Relaxed structures from a DFT study of WF6 adsorbed on amorphous SiO2 with 2.1 OSiMe3 and 2.1 OH per nm²

They can include metastable forms and reference structures, such as a clean host or a free molecule. Learned potentials proposed many of the starting structures, and made any amorphous part.

A slab (C9F6H36O60Si32W), relaxed in r2SCAN+rVV10 with the first 34 atoms held:
144
Lattice="12.0481 0 0 -0.1842 12.0409 0 0 0 35" pbc="T T F"
H 6.495 8.504 5
H 1.397 2.37 5.221
H 5.891 4.253 5.189
H 11.44 11.547 5.236
O 0.269 11.591 5.618
O 0.771 2.226 5.933
O 8.161 3.645 6.092
H 10.633 4.226 6.212
Si 6.606 3.958 6.436
Si 6.571 8.685 6.449
Si 0.771 0.764 6.654
O 7.192 10.182 6.744
H 2.94 4.14 6.884
Si 9.444 3.98 7.027
O 5.941 2.668 7.147
O 7.549 7.546 7.092
O 5.076 8.57 7.086
O 2.237 0.405 7.21
O 6.488 5.182 7.481
O 9.145 0.083 7.704
O 11.695 0.874 7.784
O 9.067 5.368 7.81
O 3.884 10.753 7.875
O 9.703 2.679 7.951
Si 7.654 6.183 7.968
Si 7.948 10.878 8
Si 3.326 0.06 8.346
Si 10.2 1.178 8.301
Si 4.285 9.267 8.312
O 8.806 9.659 8.647
O 2.967 8.441 8.835
O 6.863 11.426 9.101
O 5.329 9.28 9.562
O 2.308 11.819 9.685
Si 3.014 4.298 8.328
O 3.039 5.895 8.451
O 4.472 1.161 8.659
Si 5.359 2.514 8.659
O 4.374 3.738 8.991
O 1.795 3.615 9.153
O 7.317 6.45 9.523
Si 2.861 7.019 9.564
O 6.539 2.635 9.773
O 10.335 1.087 9.905
O 1.406 6.783 10.244
Si 9.177 9.479 10.223
O 10.658 10.015 10.496
O 11.727 3.264 10.552
O 4.128 7.036 10.587
Si 1.292 3.316 10.666
O 9.006 7.964 10.747
Si 7.088 11.493 10.714
O 9.049 3.165 10.752
Si 10.455 2.346 10.931
Si 4.976 8.396 10.921
Si 7.603 2.457 10.977
Si 7.672 7.069 10.965
Si 1.981 0.294 11.123
O 7.917 0.878 11.073
O 8.146 10.354 11.098
O 1.964 1.93 11.211
O 0.285 11.846 11.313
O 6.412 7.947 11.515
O 1.674 4.582 11.643
Si 1.153 6.13 11.706
O 5.832 11.328 11.723
Si 11.399 10.633 11.789
O 4.015 9.261 11.886
O 7.994 5.912 12.04
O 11.676 6.18 12.278
O 0.255 9.402 12.328
O 2.687 11.593 12.253
O 10.754 1.815 12.421
O 7.077 2.875 12.459
O 1.914 7.181 12.698
O 10.355 11.262 12.873
Si 3.356 10.286 12.954
Si 1.141 8.488 13.326
Si 5.904 11.381 13.377
Si 10.255 0.714 13.499
O 9.365 4.133 13.476
Si 8.643 5.585 13.469
O 8.714 1.102 13.796
Si 7.348 1.961 13.788
O 6.163 0.87 13.867
F 5.084 6.231 13.882
Si 11.316 6.498 13.855
O 9.713 6.708 13.934
O 2.295 9.463 13.876
H 7.212 9.62 13.878
O 4.497 10.832 13.932
H 10.183 4.064 13.989
O 7.162 10.579 13.976
H 2.192 3.482 14.164
F 7.199 7.784 14.237
O 0.061 7.834 14.358
O 7.422 5.427 14.594
H 0.882 2.473 14.791
O 11.732 5.23 14.752
H 1.482 11.73 14.793
O 11.065 0.86 14.88
H 7.255 4.468 14.856
F 5.054 8.401 14.945
O 7.195 2.894 15.116
C 1.636 3.213 15.067
H 2.65 6.284 15.113
H 10.642 9.768 15.153
W 5.985 6.86 15.378
H 2.34 2.74 15.755
Si 0.87 4.721 15.823
C 1.226 11.689 15.853
F 5.508 5.166 16.02
C 2.147 6.05 16.054
C 10.487 10.326 16.077
Si 11.444 11.921 16.111
H 4.618 1.554 16.163
H 9.413 10.508 16.172
H 1.583 10.732 16.239
H 6.95 11.941 16.337
H 1.972 0.44 16.351
H 8.693 0.69 16.544
H 1.728 6.974 16.457
F 7.413 7.049 16.544
Si 6.872 2.351 16.697
H 2.909 5.699 16.755
C 7.66 0.679 16.893
C 5.036 2.213 16.929
H 4.538 3.18 16.867
F 5.036 7.263 16.923
H 10.791 9.68 16.905
H 11.208 3.671 17.264
C -0.035 4.394 17.413
H 8.754 3.658 17.607
C 11.386 0.751 17.74
H 7.256 4.586 17.728
H -0.012 1.624 17.813
C 7.684 3.588 17.819
H 11.566 5.319 17.788
H 7.665 0.39 17.948
H 10.361 1.071 17.927
H 4.815 1.771 17.904
H 0.626 4.004 18.19
H 11.67 0.068 18.546
H 7.578 3.276 18.862

A slab (C9F6H36O60Si32W), relaxed in r2SCAN+rVV10 with the first 34 atoms held:
144
Lattice="12.0481 0 0 -0.1842 12.0409 0 0 0 35" pbc="T T F"
H 6.495 8.504 5
H 1.397 2.37 5.221
H 5.891 4.253 5.189
H 11.44 11.547 5.236
O 0.269 11.591 5.618
O 0.771 2.226 5.933
O 8.161 3.645 6.092
H 10.633 4.226 6.212
Si 6.606 3.958 6.436
Si 6.571 8.685 6.449
Si 0.771 0.764 6.654
O 7.192 10.182 6.744
H 2.94 4.14 6.884
Si 9.444 3.98 7.027
O 5.941 2.668 7.147
O 7.549 7.546 7.092
O 5.076 8.57 7.086
O 2.237 0.405 7.21
O 6.488 5.182 7.481
O 9.145 0.083 7.704
O 11.695 0.874 7.784
O 9.067 5.368 7.81
O 3.884 10.753 7.875
O 9.703 2.679 7.951
Si 7.654 6.183 7.968
Si 7.948 10.878 8
Si 3.326 0.06 8.346
Si 10.2 1.178 8.301
Si 4.285 9.267 8.312
O 8.806 9.659 8.647
O 2.967 8.441 8.835
O 6.863 11.426 9.101
O 5.329 9.28 9.562
O 2.308 11.819 9.685
Si 3.009 4.3 8.332
O 3.006 5.895 8.465
O 4.474 1.164 8.662
Si 5.364 2.518 8.671
O 4.38 3.748 8.986
O 1.799 3.605 9.161
O 7.319 6.434 9.534
Si 2.847 7.023 9.58
O 6.523 2.631 9.824
O 10.324 1.082 9.906
Si 9.21 9.471 10.208
O 1.406 6.796 10.29
O 10.7 9.997 10.452
O 11.725 3.247 10.553
O 4.135 7.027 10.58
Si 1.292 3.318 10.677
O 8.994 7.967 10.735
Si 7.108 11.474 10.697
O 9.042 3.161 10.794
Si 10.452 2.338 10.935
Si 4.943 8.41 10.912
Si 7.6 2.439 11.026
Si 7.638 7.099 10.966
Si 2.016 0.299 11.139
O 7.91 0.856 11.086
O 8.21 10.378 11.098
O 1.971 1.932 11.217
O 0.327 11.825 11.35
O 6.397 8.021 11.497
O 1.658 4.581 11.655
O 5.856 11.224 11.685
Si 1.143 6.13 11.754
O 3.904 9.283 11.785
Si 11.438 10.59 11.761
O 7.892 6.041 12.159
O 11.666 6.187 12.319
O 0.281 9.348 12.274
O 2.76 11.647 12.281
O 10.727 1.804 12.426
O 7.153 2.778 12.555
O 1.928 7.166 12.746
O 10.354 11.204 12.825
Si 3.35 10.274 12.936
Si 1.148 8.481 13.339
Si 5.961 11.188 13.327
H 8.03 10.357 13.371
Si 10.326 0.659 13.491
Si 8.249 6.317 13.724
O 6.241 0.659 13.844
Si 7.384 1.796 13.847
O 9.67 7.087 13.796
O 7.179 10.203 13.806
O 8.772 0.949 13.856
Si 11.21 6.596 13.852
F 4.677 7.561 13.864
O 2.26 9.518 13.871
O 4.583 10.618 13.912
H 7.215 8.36 14.173
O 7.148 7.401 14.376
O 0.057 7.877 14.369
O 8.368 5.014 14.617
F 5.606 5.46 14.587
O 11.226 0.749 14.808
H 7.705 4.326 14.787
O 11.451 5.36 14.821
O 7.189 2.66 15.192
H 10.553 9.697 15.283
H 4.201 1.718 15.378
W 5.255 7.031 15.55
H 0.571 2.726 15.662
H 1.899 3.886 15.723
H 1.351 10.911 15.687
H 4.284 3.437 15.801
F 5.822 8.755 15.948
H 9.128 10.571 15.867
F 3.642 7.832 16.007
C 10.181 10.355 16.071
C 4.5 2.427 16.153
C 0.997 3.549 16.239
Si 11.192 11.914 16.225
Si 11.839 4.953 16.387
H 1.709 0.45 16.455
C 0.95 11.562 16.465
H 5.917 11.799 16.462
Si 6.296 2.243 16.573
F 4.388 5.759 16.599
H 9.761 3.668 16.687
F 6.62 6.623 16.74
H 1.502 6.717 16.747
H 7.745 0.238 16.891
C 6.689 0.477 17.036
H 3.878 2.244 17.033
H 10.216 9.791 17.008
H 1.305 3.166 17.215
C 10.257 4.474 17.231
C 0.574 6.413 17.234
H -0.095 7.277 17.245
H 9.564 5.318 17.258
H 9.705 1.246 17.448
H 1.125 11.07 17.425
C 10.73 0.914 17.625
H 6.773 4.449 17.59
H 11.344 1.802 17.778
C 6.832 3.408 17.91
H 6.464 0.313 18.093
H 7.857 3.211 18.228
H 10.429 4.142 18.258
H 0.812 6.161 18.271
H 10.737 0.338 18.555
H 6.181 3.291 18.781

A slab (C9F6H36O60Si32W), relaxed in r2SCAN+rVV10 with the first 34 atoms held:
144
Lattice="12.0481 0 0 -0.1842 12.0409 0 0 0 35" pbc="T T F"
H 6.495 8.504 5
H 1.397 2.37 5.221
H 5.891 4.253 5.189
H 11.44 11.547 5.236
O 0.269 11.591 5.618
O 0.771 2.226 5.933
O 8.161 3.645 6.092
H 10.633 4.226 6.212
Si 6.606 3.958 6.436
Si 6.571 8.685 6.449
Si 0.771 0.764 6.654
O 7.192 10.182 6.744
H 2.94 4.14 6.884
Si 9.444 3.98 7.027
O 5.941 2.668 7.147
O 7.549 7.546 7.092
O 5.076 8.57 7.086
O 2.237 0.405 7.21
O 6.488 5.182 7.481
O 9.145 0.083 7.704
O 11.695 0.874 7.784
O 9.067 5.368 7.81
O 3.884 10.753 7.875
O 9.703 2.679 7.951
Si 7.654 6.183 7.968
Si 7.948 10.878 8
Si 3.326 0.06 8.346
Si 10.2 1.178 8.301
Si 4.285 9.267 8.312
O 8.806 9.659 8.647
O 2.967 8.441 8.835
O 6.863 11.426 9.101
O 5.329 9.28 9.562
O 2.308 11.819 9.685
Si 3.014 4.298 8.331
O 3.031 5.894 8.453
O 4.475 1.16 8.66
Si 5.365 2.513 8.667
O 4.38 3.74 8.991
O 1.799 3.613 9.162
O 7.312 6.446 9.524
Si 2.861 7.018 9.569
O 6.535 2.617 9.803
O 10.335 1.094 9.906
Si 9.197 9.472 10.211
O 1.42 6.784 10.272
O 10.68 10.016 10.46
O 11.733 3.256 10.57
O 4.145 7.027 10.575
Si 1.301 3.322 10.68
O 9.008 7.963 10.723
Si 7.099 11.479 10.703
O 9.042 3.163 10.799
Si 10.455 2.347 10.941
Si 4.972 8.396 10.915
Si 7.603 2.431 11.01
Si 7.67 7.071 10.963
Si 2 0.301 11.13
O 7.937 0.851 11.073
O 8.171 10.35 11.105
O 1.979 1.933 11.215
O 0.305 11.849 11.341
O 6.412 7.971 11.518
O 1.69 4.583 11.655
Si 1.167 6.131 11.741
O 5.846 11.28 11.705
Si 11.416 10.617 11.765
O 3.973 9.249 11.856
O 7.982 5.974 12.089
O 11.694 6.182 12.299
O 0.276 9.386 12.284
O 2.735 11.618 12.257
O 10.72 1.814 12.435
O 7.093 2.767 12.515
O 1.939 7.191 12.721
O 10.32 11.228 12.817
Si 3.346 10.276 12.941
Si 1.141 8.493 13.327
H 7.922 10.22 13.373
Si 5.928 11.242 13.353
Si 10.283 0.677 13.493
Si 8.347 6.131 13.68
Si 7.341 1.835 13.842
Si 11.253 6.568 13.842
O 9.709 7.015 13.796
O 6.196 0.708 13.896
O 8.736 1.01 13.863
O 2.267 9.507 13.881
O 7.093 10.236 13.865
O 4.532 10.7 13.934
H 6.817 7.712 14.137
H 4.273 3.609 14.151
O 8.712 4.73 14.352
H 5.272 5.053 14.398
O 0.066 7.876 14.359
O 7.134 6.864 14.466
H 8.062 4.105 14.716
O 11.168 0.731 14.824
O 11.6 5.34 14.793
C 4.725 4.256 14.908
O 7.159 2.76 15.15
F 4.807 8.193 15.235
H 10.415 9.688 15.266
H 3.917 4.728 15.472
H 1.899 3.542 15.606
H 0.415 2.595 15.666
H 8.97 10.566 15.791
H 1.183 10.877 15.836
H 4.572 1.189 16.038
C 10.012 10.345 16.041
Si 5.842 3.313 16.057
C 0.988 3.365 16.184
Si 11.017 11.899 16.25
Si -0.003 4.929 16.335
H 1.906 6.489 16.387
C 0.751 11.518 16.607
H 1.532 0.391 16.654
F 5.394 10.331 16.667
C 4.988 1.844 16.806
H 9.856 3.933 16.864
H 7.055 5.299 16.875
F 3.091 9.125 16.935
C 1.048 6.299 17.037
W 4.854 8.612 17.024
H 10.005 9.777 16.976
H 0.493 7.236 17.129
F 6.617 8.114 17.143
H 1.283 2.978 17.163
H 9.431 1.231 17.285
C 6.593 4.423 17.339
C 10.488 4.696 17.323
H 5.673 1.252 17.417
H 4.167 2.173 17.449
H 9.911 5.624 17.353
F 4.348 6.883 17.417
C 10.441 0.925 17.572
H 0.857 10.997 17.561
H 11.026 1.829 17.749
H 7.36 3.902 17.917
H 5.83 4.78 18.034
H 1.434 6.034 18.025
H 10.695 4.396 18.353
H 10.368 0.38 18.516
F 4.839 8.989 18.827

A slab (C9F6H36O60Si32W), relaxed in r2SCAN+rVV10 with the first 34 atoms held:
144
Lattice="12.0481 0 0 -0.1842 12.0409 0 0 0 35" pbc="T T F"
H 6.495 8.504 5
H 1.397 2.37 5.221
H 5.891 4.253 5.189
H 11.44 11.547 5.236
O 0.269 11.591 5.618
O 0.771 2.226 5.933
O 8.161 3.645 6.092
H 10.633 4.226 6.212
Si 6.606 3.958 6.436
Si 6.571 8.685 6.449
Si 0.771 0.764 6.654
O 7.192 10.182 6.744
H 2.94 4.14 6.884
Si 9.444 3.98 7.027
O 5.941 2.668 7.147
O 7.549 7.546 7.092
O 5.076 8.57 7.086
O 2.237 0.405 7.21
O 6.488 5.182 7.481
O 9.145 0.083 7.704
O 11.695 0.874 7.784
O 9.067 5.368 7.81
O 3.884 10.753 7.875
O 9.703 2.679 7.951
Si 7.654 6.183 7.968
Si 7.948 10.878 8
Si 3.326 0.06 8.346
Si 10.2 1.178 8.301
Si 4.285 9.267 8.312
O 8.806 9.659 8.647
O 2.967 8.441 8.835
O 6.863 11.426 9.101
O 5.329 9.28 9.562
O 2.308 11.819 9.685
Si 3.013 4.297 8.331
O 3.029 5.894 8.456
O 4.475 1.159 8.66
Si 5.365 2.513 8.667
O 4.379 3.739 8.991
O 1.797 3.613 9.16
O 7.31 6.453 9.522
Si 2.859 7.019 9.571
O 6.536 2.618 9.8
O 10.334 1.096 9.906
Si 9.193 9.474 10.213
O 1.418 6.786 10.275
O 10.674 10.021 10.461
O 11.733 3.256 10.573
O 4.142 7.029 10.578
Si 1.301 3.322 10.68
O 9.007 7.966 10.73
Si 7.094 11.484 10.703
O 9.041 3.164 10.803
Si 10.454 2.347 10.944
Si 4.973 8.396 10.917
Si 7.601 2.432 11.011
Si 7.673 7.068 10.963
Si 1.998 0.302 11.129
O 7.939 0.853 11.07
O 8.16 10.348 11.106
O 1.983 1.935 11.215
O 0.3 11.856 11.332
O 6.41 7.959 11.526
O 1.692 4.583 11.654
Si 1.166 6.129 11.743
O 5.836 11.294 11.702
Si 11.416 10.623 11.762
O 3.981 9.25 11.865
O 7.992 5.953 12.068
O 11.693 6.174 12.303
O 0.287 9.395 12.272
O 2.728 11.615 12.256
O 10.723 1.811 12.436
O 7.078 2.766 12.511
O 1.933 7.192 12.725
O 10.325 11.229 12.82
Si 3.345 10.278 12.945
Si 1.137 8.499 13.323
H 7.886 10.186 13.296
Si 5.923 11.257 13.352
Si 10.277 0.678 13.494
Si 8.383 6.016 13.654
Si 7.337 1.841 13.84
Si 11.26 6.56 13.848
O 9.701 6.96 13.812
O 6.183 0.722 13.9
O 8.729 1.013 13.851
O 2.267 9.505 13.883
O 7.102 10.268 13.852
O 4.527 10.715 13.937
H 4.194 3.456 14.213
O 8.815 4.584 14.223
H 6.688 7.397 14.173
H 5.203 4.91 14.325
O 0.048 7.891 14.347
O 7.144 6.619 14.508
H 8.182 4.031 14.713
O 11.152 0.734 14.832
O 11.651 5.35 14.807
C 4.676 4.151 14.907
O 7.172 2.759 15.159
F 4.999 8.254 15.218
H 10.393 9.687 15.291
H 3.89 4.661 15.472
H 0.395 2.612 15.75
H 1.895 3.535 15.732
H 8.934 10.57 15.763
H 1.141 10.888 15.888
C 9.969 10.353 16.045
H 4.657 1.11 16.115
Si 5.844 3.284 16.066
C 0.962 3.381 16.278
Si 10.969 11.909 16.263
Si -0.014 4.958 16.369
H 1.909 6.508 16.491
F 5.729 10.426 16.546
H 1.477 0.397 16.72
C 0.695 11.526 16.656
H 9.827 3.969 16.843
H 7.013 5.315 16.84
F 3.344 9.416 16.844
C 5.051 1.803 16.862
W 5.059 8.773 16.983
H 9.936 9.798 16.988
C 1.016 6.332 17.097
H 0.462 7.272 17.146
F 6.776 8.141 17.134
H 9.361 1.246 17.249
H 1.213 3.002 17.272
C 6.559 4.446 17.322
C 10.438 4.748 17.303
H 9.857 5.674 17.288
H 5.762 1.255 17.486
H 4.222 2.121 17.499
F 4.41 7.115 17.461
C 10.364 0.943 17.562
H 0.783 10.998 17.609
H 10.944 1.849 17.747
H 7.322 3.954 17.93
H 5.778 4.811 17.994
H 1.348 6.079 18.107
H 10.607 4.477 18.348
H 10.269 0.405 18.509
F 5.073 9.239 18.764

A slab (C9H36O60Si32), relaxed in r2SCAN+rVV10 with the first 34 atoms held:
137
Lattice="12.0481 0 0 -0.1842 12.0409 0 0 0 31" pbc="T T F"
H 6.495 8.504 5
H 1.397 2.37 5.221
H 5.891 4.253 5.189
H 11.44 11.547 5.236
O 0.269 11.591 5.618
O 0.771 2.226 5.933
O 8.161 3.645 6.092
H 10.633 4.226 6.212
Si 6.606 3.958 6.436
Si 6.571 8.685 6.449
Si 0.771 0.764 6.654
O 7.192 10.182 6.744
H 2.94 4.14 6.884
Si 9.444 3.98 7.027
O 5.941 2.668 7.147
O 7.549 7.546 7.092
O 5.076 8.57 7.086
O 2.237 0.405 7.21
O 6.488 5.182 7.481
O 9.145 0.083 7.704
O 11.695 0.874 7.784
O 9.067 5.368 7.81
O 3.884 10.753 7.875
O 9.703 2.679 7.951
Si 7.654 6.183 7.968
Si 7.948 10.878 8
Si 3.326 0.06 8.346
Si 10.2 1.178 8.301
Si 4.285 9.267 8.312
O 8.806 9.659 8.647
O 2.967 8.441 8.835
O 6.863 11.426 9.101
O 5.329 9.28 9.562
O 2.308 11.819 9.685
Si 3.015 4.301 8.331
O 3.033 5.897 8.459
O 4.472 1.161 8.658
Si 5.362 2.513 8.663
O 4.379 3.74 8.99
O 1.8 3.621 9.165
O 7.313 6.463 9.517
Si 2.863 7.022 9.573
O 6.532 2.616 9.791
O 10.34 1.089 9.903
Si 9.182 9.47 10.216
O 1.416 6.79 10.27
O 10.664 10.02 10.464
O 11.727 3.266 10.556
O 4.136 7.036 10.588
Si 1.292 3.323 10.676
O 9.008 7.964 10.749
Si 7.091 11.494 10.705
O 9.041 3.162 10.753
Si 10.451 2.352 10.927
Si 4.984 8.396 10.923
Si 7.605 2.442 10.992
Si 7.676 7.056 10.97
Si 1.998 0.301 11.129
O 7.942 0.863 11.069
O 8.149 10.348 11.108
O 1.972 1.936 11.216
O 0.3 11.853 11.326
O 6.419 7.947 11.522
O 1.664 4.586 11.663
Si 1.147 6.136 11.731
O 5.836 11.328 11.711
Si 11.413 10.625 11.757
O 4.003 9.257 11.877
O 8.001 5.893 12.018
O 11.668 6.201 12.287
O 0.286 9.397 12.266
O 2.724 11.613 12.259
O 10.745 1.803 12.41
O 7.089 2.811 12.487
O 1.91 7.182 12.733
O 10.335 11.226 12.83
Si 3.366 10.287 12.954
Si 1.131 8.504 13.317
H 7.839 10.16 13.257
Si 5.933 11.326 13.365
Si 10.282 0.684 13.474
O 9.364 4.178 13.483
Si 8.575 5.608 13.508
O 8.744 1.04 13.834
Si 7.373 1.91 13.826
Si 11.253 6.56 13.843
O 6.195 0.8 13.902
O 9.658 6.781 13.887
O 2.277 9.495 13.874
O 7.147 10.4 13.883
O 4.539 10.758 13.943
H 10.128 4.112 14.07
O 0.01 7.904 14.333
H 2.046 3.364 14.591
O 7.381 5.615 14.592
O 11.174 0.781 14.803
H 7.131 4.712 14.844
O 11.675 5.331 14.794
O 7.231 2.845 15.134
H 0.593 2.559 15.185
H 2.64 6.259 15.213
H 10.403 9.756 15.424
C 1.392 3.251 15.46
H 1.211 10.784 15.629
H 4.323 2.217 15.903
H 9.017 10.731 15.906
Si 0.713 4.893 15.985
C 2.071 6.155 16.139
C 10.049 10.478 16.164
Si 11.158 11.971 16.226
H 1.73 0.317 16.348
H 1.981 2.794 16.258
H 4.591 3.926 16.258
H 1.689 7.139 16.416
C 0.893 11.484 16.404
H 6.286 0.119 16.638
C 4.8 2.909 16.601
Si 6.624 2.571 16.673
H 2.77 5.84 16.919
H 7.973 0.504 16.978
H 10.031 9.97 17.133
C 6.943 0.808 17.174
H 9.927 1.59 17.415
H 7.383 4.806 17.404
H 1.064 11.002 17.371
H 10.918 4.138 17.452
C 10.879 1.092 17.608
H 4.329 2.78 17.579
C 11.777 4.803 17.562
H 11.641 1.865 17.727
H 8.573 3.575 17.827
C 7.503 3.784 17.773
H 11.399 5.791 17.832
H 6.76 0.677 18.244
H 0.331 4.436 18.396
H 10.792 0.561 18.559
H 7.107 3.746 18.791
